Relaxed structures from a DFT study of these cases:
- a 2-atom W cluster on hydroxylated α-Al2O3(0001), with 15.3 bridging OH per nm²
- a single W adatom on hydroxylated α-Al2O3(0001), with 15.3 bridging OH per nm²
- a 3-atom W cluster on hydroxylated α-Al2O3(0001), with 15.3 bridging OH per nm²
- a 4-atom W cluster on hydroxylated α-Al2O3(0001), with 15.3 bridging OH per nm²
- a 5-atom W cluster on hydroxylated α-Al2O3(0001), with 15.3 bridging OH per nm²
- a 6-atom W cluster on hydroxylated α-Al2O3(0001), with 15.3 bridging OH per nm²

They can include metastable forms and reference structures, such as a clean host or a free molecule. Learned potentials proposed many of the starting structures, and made any amorphous part.

A slab (Al49H21O84W5), relaxed in r2SCAN+rVV10 with the first 35 atoms held:
159
Lattice="12.5758 0 0 -6.2879 10.891 0 0 0 26" pbc="T T F"
Al 0.001 0 2
Al 8.085 1.556 2
Al 3.594 3.112 2
Al -0.897 4.668 2
Al 7.187 6.224 2
Al 2.696 7.78 2
Al -1.796 9.336 2
O 11.002 0.59 2.137
O 1.299 1.069 2.137
O 3.871 1.453 2.137
O 6.511 2.146 2.137
O 9.383 2.625 2.137
O -0.621 3.009 2.137
O 2.019 3.702 2.137
O 4.892 4.181 2.137
O 7.464 4.565 2.137
O -2.472 5.258 2.137
O 0.401 5.737 2.137
O 2.972 6.121 2.137
O 5.612 6.814 2.137
O -4.091 7.293 2.137
O -1.519 7.677 2.137
O 1.121 8.369 2.137
O 3.994 8.848 2.137
O 6.565 9.233 2.137
O -3.37 9.925 2.137
O -0.498 10.404 2.137
O 2.074 10.788 2.137
Al 5.39 1.038 3.002
Al 0.899 2.594 3.002
Al 8.984 4.149 3.002
Al 4.492 5.705 3.002
Al 0.001 7.261 3.002
Al -4.49 8.817 3.002
Al 3.594 10.373 3.002
Al 2.697 0.519 3.281
Al 10.782 2.076 3.275
Al 6.287 3.632 3.279
Al 1.797 5.188 3.282
Al -2.693 6.744 3.281
Al 5.39 8.296 3.28
Al 0.896 9.851 3.28
O 4.274 0.066 4.281
O 6.784 0.564 4.275
O 9.602 0.932 4.274
O -0.212 1.617 4.278
O 2.297 2.114 4.283
O 5.105 2.49 4.282
O 7.866 3.179 4.272
O 10.382 3.669 4.275
O 0.616 4.044 4.276
O 3.378 4.734 4.281
O 5.891 5.227 4.282
O 8.693 5.599 4.281
O -1.112 6.29 4.276
O 1.399 6.782 4.281
O 4.208 7.155 4.282
O 6.97 7.846 4.283
O -3.093 8.338 4.281
O -0.282 8.712 4.279
O 2.481 9.397 4.277
O 4.992 9.893 4.276
O -4.774 10.268 4.281
Al 8.083 1.556 5.127
Al -0.894 4.672 5.148
Al -6.283 10.885 5.143
Al 3.595 3.114 5.158
Al 7.182 6.226 5.159
Al 2.694 7.775 5.159
Al -1.793 9.334 5.159
Al 5.382 1.038 5.616
Al 0.911 2.594 5.609
Al 8.978 4.162 5.602
Al 4.485 5.711 5.615
Al 0.001 7.26 5.62
Al -4.487 8.812 5.618
Al 3.587 10.36 5.596
O 8.341 0.114 6.428
O 9.174 2.518 6.442
O -0.614 3.217 6.447
O -2.28 5.15 6.442
O 11.204 0.475 6.456
O 1.111 0.969 6.489
O 3.87 1.682 6.47
O 6.695 2.06 6.472
O 2.206 3.591 6.471
O 4.701 4.08 6.468
O 7.463 4.767 6.485
O 0.217 5.622 6.467
O 2.97 6.346 6.473
O 5.798 6.695 6.477
O 8.299 7.175 6.468
O -1.518 7.899 6.468
O 1.307 8.261 6.474
O 3.812 8.744 6.467
O 6.565 9.452 6.467
O -3.189 9.813 6.471
O -0.69 10.297 6.459
Al 10.771 2.088 7.294
Al 2.715 0.52 7.414
Al 6.26 3.638 7.383
Al 1.795 5.182 7.415
Al -2.685 6.734 7.398
Al 5.388 8.293 7.407
Al 0.875 9.847 7.408
Al 8.051 1.544 7.676
Al 3.567 3.13 7.736
Al -0.917 4.679 7.725
Al 7.178 6.244 7.738
Al 2.677 7.795 7.733
Al -1.822 9.346 7.737
Al -6.266 10.89 7.707
H 9.665 0.033 8.365
O 9.65 1.012 8.461
O 10.501 3.522 8.491
O 6.93 0.454 8.56
O 2.444 2.002 8.616
O 5.13 2.669 8.57
H 8.489 3.703 8.612
O 0.612 4.189 8.567
O 3.17 4.651 8.632
O 6.069 5.087 8.608
O 8.717 5.747 8.563
O -1.329 6.191 8.624
O 1.543 6.666 8.609
O 4.216 7.342 8.591
O 6.76 7.766 8.626
O -2.957 8.213 8.601
O -0.291 8.896 8.601
O 2.316 9.363 8.552
O 5.16 9.818 8.627
O -4.753 10.441 8.58
O -2.214 10.876 8.624
H 4.843 0.578 8.665
O -0.463 1.497 8.706
H 3.908 5.281 8.67
H -0.58 6.807 8.692
H 7.52 8.372 8.671
H 0.252 2.156 8.808
O 7.783 3.034 8.757
H 7.166 0.333 9.512
H 2.777 1.745 9.479
H 5.254 2.871 9.499
H 10.545 3.381 9.469
H 0.729 4.369 9.501
H 6.365 4.878 9.497
H 8.922 5.906 9.486
H 1.856 6.408 9.479
H 4.353 7.609 9.502
H -2.618 7.959 9.463
H -0.162 9.198 9.509
H 2.219 9.488 9.517
H 5.48 9.527 9.489
H -4.608 10.645 9.505
W 10.674 1.161 10.42
W 8.528 2.329 10.913
W 8.442 0.286 11.998
W 10.388 2.23 12.494
W 4.391 10.76 12.555

A slab (Al49H21O84W5), relaxed in r2SCAN+rVV10 with the first 35 atoms held:
159
Lattice="12.5758 0 0 -6.2879 10.891 0 0 0 26" pbc="T T F"
Al 0.001 0 2
Al 8.085 1.556 2
Al 3.594 3.112 2
Al -0.897 4.668 2
Al 7.187 6.224 2
Al 2.696 7.78 2
Al -1.796 9.336 2
O 11.002 0.59 2.137
O 1.299 1.069 2.137
O 3.871 1.453 2.137
O 6.511 2.146 2.137
O 9.383 2.625 2.137
O -0.621 3.009 2.137
O 2.019 3.702 2.137
O 4.892 4.181 2.137
O 7.464 4.565 2.137
O -2.472 5.258 2.137
O 0.401 5.737 2.137
O 2.972 6.121 2.137
O 5.612 6.814 2.137
O -4.091 7.293 2.137
O -1.519 7.677 2.137
O 1.121 8.369 2.137
O 3.994 8.848 2.137
O 6.565 9.233 2.137
O -3.37 9.925 2.137
O -0.498 10.404 2.137
O 2.074 10.788 2.137
Al 5.39 1.038 3.002
Al 0.899 2.594 3.002
Al 8.984 4.149 3.002
Al 4.492 5.705 3.002
Al 0.001 7.261 3.002
Al -4.49 8.817 3.002
Al 3.594 10.373 3.002
Al 2.694 0.522 3.28
Al 10.78 2.073 3.284
Al 6.288 3.63 3.283
Al 1.799 5.186 3.283
Al -2.694 6.74 3.277
Al 5.389 8.3 3.281
Al 0.902 9.855 3.279
O 4.275 0.07 4.273
O 6.789 0.559 4.278
O 9.598 0.932 4.278
O -0.216 1.625 4.282
O 2.3 2.116 4.283
O 5.103 2.488 4.286
O 7.87 3.172 4.281
O 10.382 3.672 4.282
O 0.616 4.047 4.285
O 3.377 4.732 4.285
O 5.888 5.226 4.278
O 8.701 5.597 4.277
O -1.112 6.285 4.28
O 1.399 6.779 4.28
O 4.208 7.154 4.282
O 6.966 7.845 4.271
O -3.094 8.342 4.271
O -0.282 8.713 4.27
O 2.483 9.399 4.278
O 4.992 9.896 4.275
O -4.777 10.269 4.28
Al 7.183 6.223 5.14
Al -1.795 9.339 5.118
Al 12.57 0.002 5.157
Al 8.09 1.549 5.158
Al 3.591 3.114 5.165
Al -0.894 4.663 5.156
Al 2.701 7.779 5.154
Al 5.391 1.045 5.61
Al 0.895 2.596 5.619
Al 8.976 4.135 5.61
Al 4.488 5.704 5.623
Al 0.012 7.259 5.602
Al -4.506 8.831 5.604
Al 3.599 10.369 5.617
O 8.285 7.183 6.424
O -1.526 7.888 6.43
O 1.317 8.26 6.445
O 8.365 0.12 6.463
O 11.189 0.474 6.471
O 1.109 0.961 6.46
O 3.875 1.662 6.49
O 6.698 2.027 6.471
O 9.202 2.516 6.471
O -0.624 3.239 6.474
O 2.203 3.588 6.479
O 4.707 4.068 6.476
O 7.456 4.777 6.452
O -2.284 5.146 6.473
O 0.198 5.64 6.494
O 2.969 6.34 6.475
O 5.797 6.701 6.479
O 3.819 8.739 6.472
O 6.556 9.45 6.458
O -3.17 9.837 6.458
O -0.682 10.302 6.455
Al -2.73 6.733 7.302
Al 2.675 0.531 7.39
Al 10.786 2.066 7.406
Al 6.293 3.613 7.404
Al 1.8 5.182 7.419
Al 5.399 8.295 7.42
Al 0.922 9.848 7.388
Al 12.57 0.005 7.734
Al 8.067 1.565 7.737
Al 3.581 3.133 7.748
Al -0.929 4.685 7.739
Al 7.165 6.204 7.707
Al 2.681 7.798 7.721
Al -1.775 9.347 7.651
O 8.726 5.773 8.53
O -2.96 8.22 8.499
O -0.259 8.854 8.492
O -4.727 10.44 8.531
O 6.919 0.433 8.594
O 9.609 1.096 8.572
O -0.423 1.534 8.621
O 2.442 1.994 8.586
O 5.117 2.642 8.585
O 7.665 3.087 8.626
O -2.054 3.571 8.614
O 0.602 4.24 8.598
O 3.16 4.649 8.64
O 6.05 5.092 8.617
O 1.515 6.687 8.577
H -0.473 6.824 8.558
O 4.207 7.329 8.597
O 6.835 7.756 8.561
H -3.882 8.547 8.554
O 2.278 9.319 8.614
O 5.164 9.771 8.627
H 4.905 0.541 8.686
H 0.328 2.148 8.662
H 8.419 3.7 8.666
H 3.897 5.28 8.698
O -1.302 6.303 8.673
H 3.025 9.94 8.655
O -2.157 10.827 8.732
H 7.205 0.142 9.465
H 9.775 1.304 9.492
H 2.594 1.756 9.502
H 5.286 2.899 9.492
H -1.739 3.331 9.489
H 0.765 4.457 9.516
H 6.42 4.839 9.468
H 8.774 5.978 9.49
H 1.721 6.518 9.499
H 4.294 7.619 9.506
H 6.881 7.833 9.526
H -0.154 8.95 9.457
H 5.487 9.61 9.52
H -4.588 10.39 9.499
W -2.15 7.489 10.447
W -2.268 9.976 10.91
W -3.974 8.964 12.067
W -3.146 6.827 12.55
W -1.301 8.353 12.488

A slab (Al49H21O84W5), relaxed in r2SCAN+rVV10 with the first 35 atoms held:
159
Lattice="12.5758 0 0 -6.2879 10.891 0 0 0 26" pbc="T T F"
Al 0.001 0 2
Al 8.085 1.556 2
Al 3.594 3.112 2
Al -0.897 4.668 2
Al 7.187 6.224 2
Al 2.696 7.78 2
Al -1.796 9.336 2
O 11.002 0.59 2.137
O 1.299 1.069 2.137
O 3.871 1.453 2.137
O 6.511 2.146 2.137
O 9.383 2.625 2.137
O -0.621 3.009 2.137
O 2.019 3.702 2.137
O 4.892 4.181 2.137
O 7.464 4.565 2.137
O -2.472 5.258 2.137
O 0.401 5.737 2.137
O 2.972 6.121 2.137
O 5.612 6.814 2.137
O -4.091 7.293 2.137
O -1.519 7.677 2.137
O 1.121 8.369 2.137
O 3.994 8.848 2.137
O 6.565 9.233 2.137
O -3.37 9.925 2.137
O -0.498 10.404 2.137
O 2.074 10.788 2.137
Al 5.39 1.038 3.002
Al 0.899 2.594 3.002
Al 8.984 4.149 3.002
Al 4.492 5.705 3.002
Al 0.001 7.261 3.002
Al -4.49 8.817 3.002
Al 3.594 10.373 3.002
Al 2.698 0.519 3.281
Al 10.78 2.077 3.277
Al 6.288 3.631 3.278
Al 1.797 5.187 3.281
Al -2.692 6.743 3.281
Al 5.389 8.297 3.28
Al 0.898 9.852 3.28
O 4.274 0.066 4.278
O 6.787 0.563 4.272
O 9.604 0.934 4.277
O -0.216 1.62 4.281
O 2.296 2.114 4.281
O 5.106 2.489 4.279
O 7.867 3.182 4.271
O 10.383 3.672 4.274
O 0.615 4.042 4.279
O 3.379 4.732 4.282
O 5.891 5.227 4.281
O 8.695 5.6 4.282
O -1.111 6.287 4.278
O 1.401 6.779 4.275
O 4.209 7.157 4.281
O 6.968 7.846 4.286
O -3.094 8.338 4.279
O -0.283 8.71 4.275
O 2.484 9.399 4.276
O 4.994 9.898 4.281
O -4.777 10.266 4.283
Al 0.003 0.004 5.138
Al 8.083 1.56 5.129
Al 3.595 3.108 5.158
Al -0.896 4.666 5.155
Al 7.185 6.222 5.156
Al 2.692 7.777 5.151
Al -1.792 9.334 5.157
Al 5.389 1.037 5.614
Al 0.902 2.599 5.616
Al 8.982 4.162 5.603
Al 4.484 5.7 5.611
Al -0.002 7.257 5.614
Al -4.485 8.812 5.613
Al 3.592 10.376 5.612
O 8.35 0.113 6.43
O 9.181 2.527 6.44
O -0.691 10.291 6.449
O 11.194 0.478 6.494
O 1.117 0.963 6.473
O 3.874 1.679 6.465
O 6.703 2.049 6.465
O -0.619 3.218 6.465
O 2.209 3.59 6.472
O 4.707 4.074 6.468
O 7.465 4.773 6.484
O -2.28 5.15 6.453
O 0.224 5.623 6.465
O 2.98 6.349 6.471
O 5.795 6.691 6.473
O 8.295 7.179 6.47
O -1.521 7.897 6.462
O 1.309 8.254 6.454
O 3.821 8.754 6.469
O 6.555 9.45 6.475
O -3.189 9.81 6.468
Al 2.723 0.518 7.402
Al 10.741 2.101 7.366
Al 6.273 3.623 7.39
Al 1.808 5.185 7.412
Al -2.684 6.736 7.394
Al 5.384 8.276 7.369
Al 0.88 9.841 7.391
Al 0.029 0.002 7.686
Al 8.087 1.523 7.674
Al 3.573 3.13 7.736
Al -0.897 4.697 7.729
Al 7.171 6.24 7.735
Al 2.671 7.804 7.723
Al -1.814 9.346 7.737
O 6.905 0.454 8.535
O 9.609 1.171 8.577
O 2.446 1.999 8.613
O 5.128 2.665 8.57
O -2.037 3.577 8.55
H 8.443 3.739 8.586
O 0.632 4.197 8.572
O 3.179 4.653 8.631
O 6.054 5.098 8.606
O 8.71 5.756 8.57
O -1.317 6.215 8.619
O 1.547 6.67 8.594
O 4.221 7.385 8.589
O 6.762 7.786 8.614
O -2.957 8.217 8.601
H 7.543 8.369 8.628
O -0.28 8.886 8.58
O 2.248 9.321 8.59
O -4.744 10.435 8.564
O -2.21 10.877 8.618
H 4.852 0.574 8.655
O -0.415 1.496 8.682
O 7.737 3.067 8.71
H 3.93 5.268 8.674
H -0.583 6.851 8.665
H 2.949 9.978 8.695
H 0.302 2.15 8.802
O 5.205 9.855 8.751
H 5.725 9.386 9.419
H 7.133 0.22 9.456
H 2.798 1.729 9.465
H 5.281 2.845 9.499
H -1.867 3.331 9.482
H 0.771 4.41 9.496
H 6.356 4.863 9.486
H 8.909 5.959 9.485
H 1.847 6.452 9.479
H 4.314 7.704 9.489
H -2.599 7.966 9.457
H -0.068 9.13 9.491
H -4.596 10.647 9.487
W 10.841 0.762 10.3
W 8.797 1.993 10.565
H 0.673 9.887 11.298
W 8.411 0.015 11.74
W 10.512 1.786 12.371
W 4.297 10.319 12.468

A slab (Al49H21O84W5), relaxed in r2SCAN+rVV10 with the first 35 atoms held:
159
Lattice="12.5758 0 0 -6.2879 10.891 0 0 0 26" pbc="T T F"
Al 0.001 0 2
Al 8.085 1.556 2
Al 3.594 3.112 2
Al -0.897 4.668 2
Al 7.187 6.224 2
Al 2.696 7.78 2
Al -1.796 9.336 2
O 11.002 0.59 2.137
O 1.299 1.069 2.137
O 3.871 1.453 2.137
O 6.511 2.146 2.137
O 9.383 2.625 2.137
O -0.621 3.009 2.137
O 2.019 3.702 2.137
O 4.892 4.181 2.137
O 7.464 4.565 2.137
O -2.472 5.258 2.137
O 0.401 5.737 2.137
O 2.972 6.121 2.137
O 5.612 6.814 2.137
O -4.091 7.293 2.137
O -1.519 7.677 2.137
O 1.121 8.369 2.137
O 3.994 8.848 2.137
O 6.565 9.233 2.137
O -3.37 9.925 2.137
O -0.498 10.404 2.137
O 2.074 10.788 2.137
Al 5.39 1.038 3.002
Al 0.899 2.594 3.002
Al 8.984 4.149 3.002
Al 4.492 5.705 3.002
Al 0.001 7.261 3.002
Al -4.49 8.817 3.002
Al 3.594 10.373 3.002
Al 2.697 0.518 3.281
Al 10.778 2.073 3.278
Al 6.288 3.633 3.282
Al 1.801 5.19 3.282
Al -2.696 6.745 3.28
Al 5.391 8.295 3.282
Al 0.898 9.853 3.283
O 4.274 0.067 4.284
O 6.786 0.554 4.279
O 9.593 0.928 4.279
O -0.216 1.624 4.283
O 2.298 2.117 4.285
O 5.104 2.486 4.28
O 7.873 3.174 4.273
O 10.39 3.667 4.282
O 0.613 4.042 4.284
O 3.375 4.734 4.281
O 5.891 5.228 4.272
O 8.705 5.597 4.276
O -1.108 6.293 4.278
O 1.399 6.784 4.285
O 4.209 7.158 4.275
O 6.973 7.844 4.276
O -3.089 8.339 4.276
O -0.285 8.713 4.285
O 2.478 9.4 4.283
O 4.988 9.895 4.276
O -4.777 10.27 4.276
Al 8.077 1.554 5.141
Al -0.895 4.678 5.138
Al 6.286 10.885 5.137
Al 3.601 3.12 5.159
Al 7.186 6.22 5.164
Al 2.704 7.78 5.162
Al -1.8 9.335 5.159
Al 5.385 1.039 5.619
Al 0.915 2.591 5.6
Al 8.979 4.155 5.6
Al 4.507 5.711 5.616
Al 0.007 7.27 5.617
Al -4.5 8.807 5.611
Al 3.579 10.357 5.612
O 9.207 2.499 6.443
O 7.466 4.785 6.442
O 8.304 7.18 6.448
O 8.345 0.107 6.48
O 11.178 0.482 6.462
O 1.103 0.96 6.472
O 3.861 1.672 6.48
O 6.699 2.037 6.461
O -0.6 3.209 6.499
O 2.2 3.597 6.477
O 4.716 4.07 6.455
O -2.253 5.15 6.453
O 0.228 5.62 6.474
O 2.985 6.363 6.455
O 5.804 6.7 6.466
O -1.519 7.885 6.476
O 1.305 8.272 6.476
O 3.803 8.74 6.473
O 6.548 9.445 6.45
O -3.195 9.807 6.46
O -0.7 10.297 6.482
Al 10.769 2.059 7.346
Al 2.695 0.511 7.395
Al 6.31 3.658 7.417
Al 1.857 5.234 7.383
Al -2.707 6.743 7.385
Al 5.386 8.27 7.433
Al 0.861 9.843 7.424
Al 8.061 1.54 7.698
Al 3.635 3.132 7.732
Al -0.862 4.663 7.7
Al 2.685 7.811 7.749
Al -1.854 9.329 7.741
Al 6.275 10.831 7.69
Al 7.2 6.239 7.754
H 9.532 3.945 8.332
H 9.834 0.118 8.542
H 0.486 1.931 8.511
O 7.734 3.086 8.521
O 10.43 3.584 8.522
O 8.767 5.763 8.511
O 6.878 0.485 8.627
O 9.619 1.075 8.635
O -0.383 1.51 8.627
O 2.373 2.073 8.58
O 5.141 2.778 8.633
H 1.174 3.394 8.602
O 3.188 4.657 8.581
O 6.057 5.129 8.583
O 1.523 6.679 8.554
H -0.459 6.816 8.586
O 4.209 7.33 8.591
O 6.763 7.763 8.611
O -2.966 8.195 8.582
O -0.313 8.898 8.589
O 2.276 9.359 8.588
O 5.1 9.803 8.56
O -4.765 10.459 8.556
O -2.267 10.86 8.631
H 4.856 0.448 8.682
O 0.685 4.24 8.66
H 3.926 5.276 8.699
O -1.221 6.199 8.668
H 7.502 8.383 8.694
H 5.559 1.981 8.964
H 7.192 0.349 9.543
H 2.553 1.874 9.51
H 7.867 3.14 9.495
H 6.213 4.88 9.497
H 8.996 5.68 9.475
H 1.559 6.416 9.49
H 4.407 7.52 9.51
H -2.803 7.959 9.506
H -0.223 9.017 9.538
H 2.2 9.434 9.548
H 5.192 9.797 9.528
H -4.648 10.567 9.506
W 10.352 3.612 10.706
W -0.623 1.736 10.843
W 9.713 1.294 10.869
W 0.284 4.211 10.863
W -1.29 5.821 10.908

A slab (Al49H21O84W5), relaxed in r2SCAN+rVV10 with the first 35 atoms held:
159
Lattice="12.5758 0 0 -6.2879 10.891 0 0 0 26" pbc="T T F"
Al 0.001 0 2
Al 8.085 1.556 2
Al 3.594 3.112 2
Al -0.897 4.668 2
Al 7.187 6.224 2
Al 2.696 7.78 2
Al -1.796 9.336 2
O 11.002 0.59 2.137
O 1.299 1.069 2.137
O 3.871 1.453 2.137
O 6.511 2.146 2.137
O 9.383 2.625 2.137
O -0.621 3.009 2.137
O 2.019 3.702 2.137
O 4.892 4.181 2.137
O 7.464 4.565 2.137
O -2.472 5.258 2.137
O 0.401 5.737 2.137
O 2.972 6.121 2.137
O 5.612 6.814 2.137
O -4.091 7.293 2.137
O -1.519 7.677 2.137
O 1.121 8.369 2.137
O 3.994 8.848 2.137
O 6.565 9.233 2.137
O -3.37 9.925 2.137
O -0.498 10.404 2.137
O 2.074 10.788 2.137
Al 5.39 1.038 3.002
Al 0.899 2.594 3.002
Al 8.984 4.149 3.002
Al 4.492 5.705 3.002
Al 0.001 7.261 3.002
Al -4.49 8.817 3.002
Al 3.594 10.373 3.002
Al 2.697 0.519 3.283
Al 10.783 2.076 3.276
Al 6.287 3.632 3.281
Al 1.797 5.187 3.284
Al -2.693 6.744 3.284
Al 5.39 8.297 3.282
Al 0.896 9.851 3.282
O 4.274 0.067 4.281
O 6.784 0.564 4.274
O 9.603 0.933 4.274
O -0.212 1.618 4.279
O 2.298 2.114 4.284
O 5.105 2.491 4.282
O 7.866 3.179 4.273
O 10.382 3.669 4.276
O 0.616 4.043 4.277
O 3.378 4.734 4.282
O 5.892 5.227 4.283
O 8.693 5.599 4.283
O -1.112 6.29 4.278
O 1.4 6.781 4.281
O 4.208 7.156 4.282
O 6.969 7.846 4.285
O -3.092 8.338 4.282
O -0.283 8.712 4.279
O 2.482 9.397 4.277
O 4.993 9.892 4.277
O -4.774 10.268 4.282
Al 8.084 1.555 5.126
Al -6.284 10.886 5.142
Al 3.595 3.114 5.158
Al -0.894 4.671 5.15
Al 7.181 6.226 5.16
Al 2.694 7.774 5.159
Al -1.793 9.335 5.16
Al 5.382 1.038 5.617
Al 0.911 2.595 5.611
Al 8.978 4.162 5.604
Al 4.485 5.71 5.617
Al 0 7.259 5.622
Al -4.486 8.812 5.619
Al 3.587 10.36 5.597
O 8.341 0.115 6.425
O 9.174 2.518 6.443
O -0.615 3.216 6.45
O -2.281 5.148 6.447
O 11.204 0.474 6.456
O 1.112 0.969 6.489
O 3.87 1.682 6.47
O 6.693 2.061 6.472
O 2.205 3.592 6.472
O 4.701 4.08 6.47
O 7.463 4.767 6.488
O 0.216 5.622 6.47
O 2.971 6.347 6.474
O 5.797 6.696 6.479
O 8.299 7.175 6.47
O -1.518 7.898 6.47
O 1.308 8.261 6.472
O 3.813 8.745 6.468
O 6.565 9.452 6.469
O -3.189 9.813 6.473
O -0.691 10.296 6.458
Al 10.77 2.085 7.295
Al 2.717 0.52 7.414
Al 6.261 3.637 7.387
Al 1.794 5.183 7.416
Al -2.685 6.733 7.399
Al 5.388 8.294 7.407
Al 0.875 9.848 7.405
Al 0.025 -0.001 7.707
Al 8.048 1.547 7.674
Al 3.567 3.132 7.737
Al -0.92 4.676 7.73
Al 7.177 6.245 7.74
Al 2.677 7.799 7.733
Al -1.821 9.346 7.74
H 9.638 0.025 8.361
O 9.646 1.006 8.459
O 10.499 3.517 8.498
O 2.318 9.37 8.547
O 6.926 0.452 8.555
O 2.442 2.004 8.616
O 5.128 2.669 8.572
H 8.479 3.703 8.627
O 0.612 4.187 8.569
O 3.168 4.652 8.633
O 6.067 5.089 8.61
O 8.716 5.747 8.567
O -1.329 6.19 8.627
O 1.541 6.671 8.607
O 4.215 7.348 8.595
O 6.761 7.768 8.628
O -2.956 8.213 8.603
O -0.287 8.895 8.599
O 5.165 9.823 8.636
O -4.75 10.441 8.58
O -2.213 10.876 8.624
H 4.845 0.577 8.667
O -0.463 1.497 8.704
H 3.904 5.283 8.674
H -0.58 6.806 8.69
H 7.52 8.373 8.671
H 0.248 2.162 8.806
O 7.776 3.031 8.761
H 7.168 0.319 9.504
H 2.771 1.749 9.482
H 5.252 2.872 9.501
H 10.549 3.362 9.472
H 0.736 4.366 9.503
H 6.357 4.882 9.501
H 8.92 5.917 9.488
H 1.842 6.424 9.485
H 4.34 7.627 9.505
H -2.617 7.962 9.466
H -0.143 9.186 9.508
H 2.222 9.499 9.515
H 5.498 9.52 9.49
H -4.605 10.643 9.505
W 10.683 1.113 10.409
W 8.539 2.263 10.925
W 8.444 0.195 11.957
W 10.379 2.116 12.523
W 4.393 10.656 12.514

A slab (Al49H21O84W5), relaxed in r2SCAN+rVV10 with the first 35 atoms held:
159
Lattice="12.5758 0 0 -6.2879 10.891 0 0 0 26" pbc="T T F"
Al 0.001 0 2
Al 8.085 1.556 2
Al 3.594 3.112 2
Al -0.897 4.668 2
Al 7.187 6.224 2
Al 2.696 7.78 2
Al -1.796 9.336 2
O 11.002 0.59 2.137
O 1.299 1.069 2.137
O 3.871 1.453 2.137
O 6.511 2.146 2.137
O 9.383 2.625 2.137
O -0.621 3.009 2.137
O 2.019 3.702 2.137
O 4.892 4.181 2.137
O 7.464 4.565 2.137
O -2.472 5.258 2.137
O 0.401 5.737 2.137
O 2.972 6.121 2.137
O 5.612 6.814 2.137
O -4.091 7.293 2.137
O -1.519 7.677 2.137
O 1.121 8.369 2.137
O 3.994 8.848 2.137
O 6.565 9.233 2.137
O -3.37 9.925 2.137
O -0.498 10.404 2.137
O 2.074 10.788 2.137
Al 5.39 1.038 3.002
Al 0.899 2.594 3.002
Al 8.984 4.149 3.002
Al 4.492 5.705 3.002
Al 0.001 7.261 3.002
Al -4.49 8.817 3.002
Al 3.594 10.373 3.002
Al 2.698 0.519 3.284
Al 10.78 2.077 3.279
Al 6.288 3.631 3.281
Al 1.797 5.187 3.284
Al -2.692 6.743 3.284
Al 5.389 8.297 3.283
Al 0.898 9.852 3.282
O 4.274 0.066 4.279
O 6.787 0.562 4.273
O 9.604 0.935 4.277
O -0.216 1.621 4.282
O 2.297 2.114 4.282
O 5.106 2.49 4.28
O 7.866 3.182 4.271
O 10.383 3.671 4.276
O 0.615 4.042 4.281
O 3.378 4.732 4.283
O 5.892 5.226 4.283
O 8.695 5.601 4.283
O -1.112 6.287 4.279
O 1.401 6.779 4.277
O 4.21 7.157 4.283
O 6.968 7.846 4.288
O -3.094 8.337 4.281
O -0.283 8.71 4.276
O 2.484 9.398 4.277
O 4.994 9.897 4.282
O -4.776 10.267 4.284
Al 0.002 0.003 5.138
Al 8.084 1.56 5.129
Al 3.595 3.109 5.159
Al -0.896 4.666 5.157
Al 7.185 6.222 5.158
Al 2.693 7.776 5.152
Al -1.792 9.334 5.158
Al 5.389 1.037 5.616
Al 0.902 2.599 5.618
Al 8.981 4.162 5.606
Al 4.485 5.7 5.614
Al -0.001 7.256 5.617
Al -4.484 8.812 5.616
Al 3.592 10.375 5.613
O 8.351 0.113 6.431
O 9.18 2.527 6.44
O 11.194 0.477 6.495
O 1.118 0.963 6.475
O 3.874 1.68 6.468
O 6.703 2.049 6.466
O -0.62 3.217 6.468
O 2.208 3.589 6.474
O 4.707 4.073 6.47
O 7.465 4.773 6.486
O -2.28 5.148 6.456
O 0.223 5.622 6.469
O 2.979 6.349 6.473
O 5.795 6.691 6.476
O 8.295 7.178 6.473
O -1.52 7.897 6.466
O 1.309 8.254 6.455
O 3.82 8.754 6.471
O 6.555 9.45 6.475
O -3.188 9.811 6.469
O -0.691 10.291 6.451
Al 2.724 0.518 7.404
Al 10.74 2.1 7.366
Al 6.275 3.622 7.393
Al 1.808 5.185 7.413
Al -2.684 6.735 7.396
Al 5.384 8.277 7.371
Al 0.88 9.841 7.39
Al 0.032 0.003 7.687
Al 8.088 1.525 7.673
Al 3.573 3.132 7.739
Al -0.899 4.696 7.734
Al 7.172 6.241 7.738
Al 2.67 7.804 7.725
Al -1.813 9.346 7.74
O 6.904 0.456 8.535
O 9.611 1.166 8.574
O 2.446 1.999 8.615
O 5.128 2.666 8.573
O -2.039 3.574 8.552
H 8.443 3.73 8.602
O 0.632 4.196 8.577
O 3.18 4.655 8.632
O 6.055 5.098 8.609
O 8.71 5.756 8.573
O -1.317 6.214 8.622
O 1.547 6.671 8.597
O 4.219 7.387 8.592
O 6.763 7.787 8.616
O -2.955 8.217 8.604
H 7.543 8.37 8.63
O -0.278 8.887 8.582
O 2.25 9.325 8.593
O -4.744 10.436 8.567
O -2.21 10.878 8.619
H 4.851 0.575 8.657
O -0.414 1.497 8.684
O 7.733 3.061 8.715
H 3.93 5.27 8.674
H -0.581 6.849 8.668
O 5.205 9.855 8.746
H 2.955 9.979 8.684
H 0.301 2.154 8.802
H 5.718 9.388 9.422
H 7.141 0.223 9.453
H 2.791 1.733 9.471
H 5.284 2.836 9.502
H -1.886 3.328 9.486
H 0.774 4.405 9.501
H 6.347 4.867 9.493
H 8.914 5.95 9.488
H 1.842 6.456 9.484
H 4.312 7.701 9.495
H -2.605 7.969 9.464
H -0.064 9.122 9.496
H -4.595 10.644 9.491
W 10.843 0.754 10.294
W 8.779 1.941 10.581
H 0.683 9.781 11.326
W 2.142 10.816 11.711
W 10.481 1.733 12.384
W 4.322 10.264 12.432
